Relaxed crystal structures

SnO2 (Pa-3), relaxed in r2SCAN:
{"group": "Pa-3", "cell": {"a": 5.101}, "sites": [["Sn", "4a", 0, 0, 0], ["O", "8c", 0.3397, 0.3397, 0.3397]]}
